Relaxed structures: Cs2TiSb2

One point defect at a time was put into Cs2TiSb2: Sb vacancy; Cs vacancy; Cs interstitial. The perfect cell has 30 atoms. Its lattice was held, and the atoms relaxed.

Cs2TiSb2 (Ibam), relaxed in r2SCAN:
{"group": "Ibam", "cell": {"a": 8.193, "b": 15.524, "c": 7.1}, "sites": [["Cs", "8j", 0.1548, 0.1505, 0.5], ["Sb", "8j", 0.1701, 0.4052, 0.5], ["Ti", "4b", 0, 0.5, 0.25]]}

Cs2TiSb2 (Ibam), relaxed in PBEsol:
{"group": "Ibam", "cell": {"a": 8.009, "b": 15.296, "c": 6.998}, "sites": [["Cs", "8j", 0.1568, 0.1502, 0.5], ["Sb", "8j", 0.1715, 0.4031, 0.5], ["Ti", "4b", 0, 0.5, 0.25]]}

A neutral Sb vacancy in Cs2TiSb2 (Ibam), 30-atom cell, spin-polarized, relaxed in r2SCAN:
29
Lattice="4.0964 -7.7618 -3.5499 -4.0964 -7.7618 3.5499 -8.1928 0 -14.1997" pbc="T T T"
Ti -4.149 -7.853 -15.824
Sb -5.65 -9.372 -14.186
Cs -7.092 -5.438 -14.173
Ti -4.154 -7.895 -12.509
Sb -2.552 -9.215 -10.755
Sb -5.46 -6.235 -10.798
Cs -6.967 -10.035 -10.64
Cs -9.45 -5.466 -10.624
Cs -5.316 -2.43 -10.634
Sb -10.869 -9.206 -10.549
Ti -4.052 -7.755 -9.019
Cs -1.284 -10.071 -7.156
Sb -5.475 -9.213 -7.168
Cs -6.675 -5.35 -7.197
Cs -5.345 -13.198 -7.092
Sb -2.682 -6.3 -7.131
Cs -2.76 -2.34 -7.106
Ti -4.096 -7.759 -5.376
Sb -5.49 -6.288 -3.561
Cs -1.305 -5.414 -3.554
Cs -2.808 -13.178 -3.503
Cs 1.21 -10.068 -3.54
Sb -2.727 -9.211 -3.542
Sb -1.385 -1.431 -3.481
Sb 2.748 -6.269 -3.391
Ti -4.117 -7.744 -1.765
Cs -1.361 -10.108 0.017
Sb -2.746 -6.269 0.051
Ti -4.087 -7.729 1.859

A neutral Sb vacancy in Cs2TiSb2 (Ibam), 30-atom cell, spin-polarized, relaxed in PBEsol:
29
Lattice="4.0046 -7.6478 -3.4991 -4.0046 -7.6478 3.4991 -8.0091 0 -13.9962" pbc="T T T"
Ti -4.037 -7.72 -15.542
Sb -5.534 -9.267 -13.989
Cs -6.921 -5.321 -13.984
Ti -4.008 -7.742 -12.441
Sb -5.33 -6.188 -10.667
Sb -2.543 -9.106 -10.626
Cs -6.781 -9.898 -10.517
Cs -9.265 -5.399 -10.483
Cs -5.19 -2.44 -10.502
Sb -10.591 -9.073 -10.367
Ti -3.95 -7.65 -8.867
Sb -5.358 -9.107 -7.082
Sb -2.613 -6.179 -7.051
Cs -6.541 -5.305 -7.096
Cs -5.241 -13.016 -7.013
Cs -1.266 -9.929 -7.031
Cs -2.684 -2.289 -6.992
Ti -4.01 -7.638 -5.286
Cs 1.204 -9.903 -3.483
Sb -2.655 -9.088 -3.495
Sb -5.399 -6.168 -3.521
Cs -1.29 -5.334 -3.492
Cs -2.712 -12.979 -3.419
Sb -1.378 -1.427 -3.424
Sb 2.674 -6.141 -3.312
Ti -4.034 -7.62 -1.722
Cs -1.362 -9.943 0.038
Sb -2.68 -6.144 0.05
Ti -3.997 -7.612 1.869

A neutral Cs vacancy in Cs2TiSb2 (Ibam), 30-atom cell, relaxed in r2SCAN:
29
Lattice="4.0964 -7.7618 -3.5499 -4.0964 -7.7618 3.5499 -8.1928 0 -14.1997" pbc="T T T"
Ti -4.181 -7.781 -15.973
Sb -5.515 -9.301 -14.224
Cs -6.877 -5.397 -14.146
Ti -4.128 -7.89 -12.418
Cs -5.189 -2.361 -10.903
Sb -11.025 -9.232 -10.674
Sb -2.583 -9.209 -10.661
Sb -6.822 -14.181 -10.634
Sb -5.507 -6.388 -10.649
Cs -9.481 -5.453 -10.564
Ti -4.079 -7.821 -8.897
Cs -5.422 -13.119 -7.204
Cs -1.26 -10.101 -7.09
Sb -2.676 -6.306 -7.142
Cs -6.953 -5.372 -7.131
Cs -2.818 -2.343 -7.12
Sb -5.443 -9.211 -7.05
Ti -4.052 -7.725 -5.315
Cs -2.858 -13.11 -3.57
Sb -5.498 -6.284 -3.551
Sb -1.465 -1.401 -3.572
Cs 1.227 -10.133 -3.545
Sb -2.647 -9.166 -3.51
Sb 2.608 -6.287 -3.544
Cs -1.271 -5.348 -3.534
Ti -4.091 -7.731 -1.761
Sb -2.682 -6.306 0.031
Cs -1.121 -10.084 0.226
Ti -4.173 -7.723 1.778

A neutral Cs vacancy in Cs2TiSb2 (Ibam), 30-atom cell, relaxed in PBEsol:
29
Lattice="4.0046 -7.6478 -3.4991 -4.0046 -7.6478 3.4991 -8.0091 0 -13.9962" pbc="T T T"
Ti -4.089 -7.66 -15.744
Sb -5.415 -9.182 -14.021
Cs -6.698 -5.309 -13.947
Ti -4.038 -7.773 -12.239
Cs -5.106 -2.328 -10.723
Sb -6.636 -13.961 -10.478
Sb -10.754 -9.112 -10.519
Sb -2.497 -9.089 -10.512
Sb -5.404 -6.268 -10.495
Cs -9.288 -5.368 -10.414
Ti -3.988 -7.711 -8.771
Cs -5.315 -12.927 -7.093
Cs -1.251 -9.958 -6.989
Sb -5.349 -9.096 -6.952
Sb -2.593 -6.199 -7.041
Cs -6.775 -5.29 -7.025
Cs -2.727 -2.319 -7.013
Ti -3.962 -7.616 -5.24
Cs -2.772 -12.921 -3.519
Cs 1.223 -9.983 -3.497
Sb -2.568 -9.056 -3.46
Sb -5.401 -6.177 -3.502
Sb 2.53 -6.166 -3.493
Cs -1.265 -5.274 -3.489
Sb -1.447 -1.404 -3.517
Ti -3.999 -7.616 -1.736
Sb -2.594 -6.192 0.028
Cs -1.127 -9.933 0.202
Ti -4.076 -7.603 1.753

A neutral Cs interstitial in Cs2TiSb2 (Ibam), 30-atom cell, spin-polarized, relaxed in r2SCAN:
31
Lattice="4.0964 -7.7618 -3.5499 -4.0964 -7.7618 3.5499 -8.1928 0 -14.1997" pbc="T T T"
Ti -4.211 -7.888 -15.895
Cs -6.142 -12.688 -14.366
Sb -7.212 -1.808 -14.188
Cs -6.998 -5.547 -14.142
Sb -5.731 -9.102 -14.004
Ti -3.887 -7.77 -12.541
Sb -6.42 -14.367 -10.882
Sb -2.46 -9.231 -10.695
Sb -5.017 -6.119 -10.704
Cs -5.321 -2.457 -10.66
Cs -5.967 -10.798 -10.639
Cs -8.127 -7.891 -10.156
Ti -3.854 -7.759 -8.938
Sb -5.442 -9.184 -7.25
Cs -5.155 -13.266 -7.15
Cs -2.718 -2.44 -7.225
Cs -1.226 -10.172 -7.111
Sb -2.523 -6.378 -7.052
Cs -6.564 -5.371 -7.128
Ti -4.032 -7.827 -5.363
Cs -2.791 -13.257 -3.555
Sb -2.747 -9.347 -3.559
Sb -5.391 -6.332 -3.585
Sb -1.502 -1.536 -3.611
Cs 1.122 -10.125 -3.528
Sb 2.577 -6.398 -3.524
Cs -1.292 -5.466 -3.459
Ti -4.116 -7.859 -1.776
Cs -1.467 -10.213 0.065
Sb -2.744 -6.448 0.068
Ti -4.252 -7.898 1.807

A neutral Cs interstitial in Cs2TiSb2 (Ibam), 30-atom cell, spin-polarized, relaxed in PBEsol:
31
Lattice="4.0046 -7.6478 -3.4991 -4.0046 -7.6478 3.4991 -8.0091 0 -13.9962" pbc="T T T"
Ti -4.121 -7.765 -15.683
Cs -5.977 -12.493 -14.15
Sb -7.037 -1.801 -13.97
Cs -6.833 -5.462 -13.939
Sb -5.627 -8.967 -13.804
Ti -3.8 -7.663 -12.339
Sb -6.251 -14.164 -10.72
Sb -2.376 -9.128 -10.556
Sb -4.937 -6.013 -10.561
Cs -5.836 -10.658 -10.5
Cs -5.217 -2.43 -10.51
Cs -7.942 -7.791 -9.99
Ti -3.774 -7.659 -8.821
Sb -5.351 -9.082 -7.158
Cs -2.629 -2.407 -7.114
Cs -5.046 -13.072 -7.045
Cs -1.22 -10.02 -7.016
Sb -2.453 -6.267 -6.965
Cs -6.394 -5.3 -7.032
Ti -3.949 -7.72 -5.297
Cs -2.707 -13.062 -3.503
Cs 1.099 -9.968 -3.48
Sb -2.672 -9.232 -3.51
Sb 2.502 -6.263 -3.461
Sb -5.282 -6.214 -3.534
Sb -1.475 -1.533 -3.544
Cs -1.289 -5.383 -3.422
Ti -4.018 -7.738 -1.747
Cs -1.455 -10.048 0.068
Sb -2.667 -6.307 0.072
Ti -4.149 -7.764 1.791
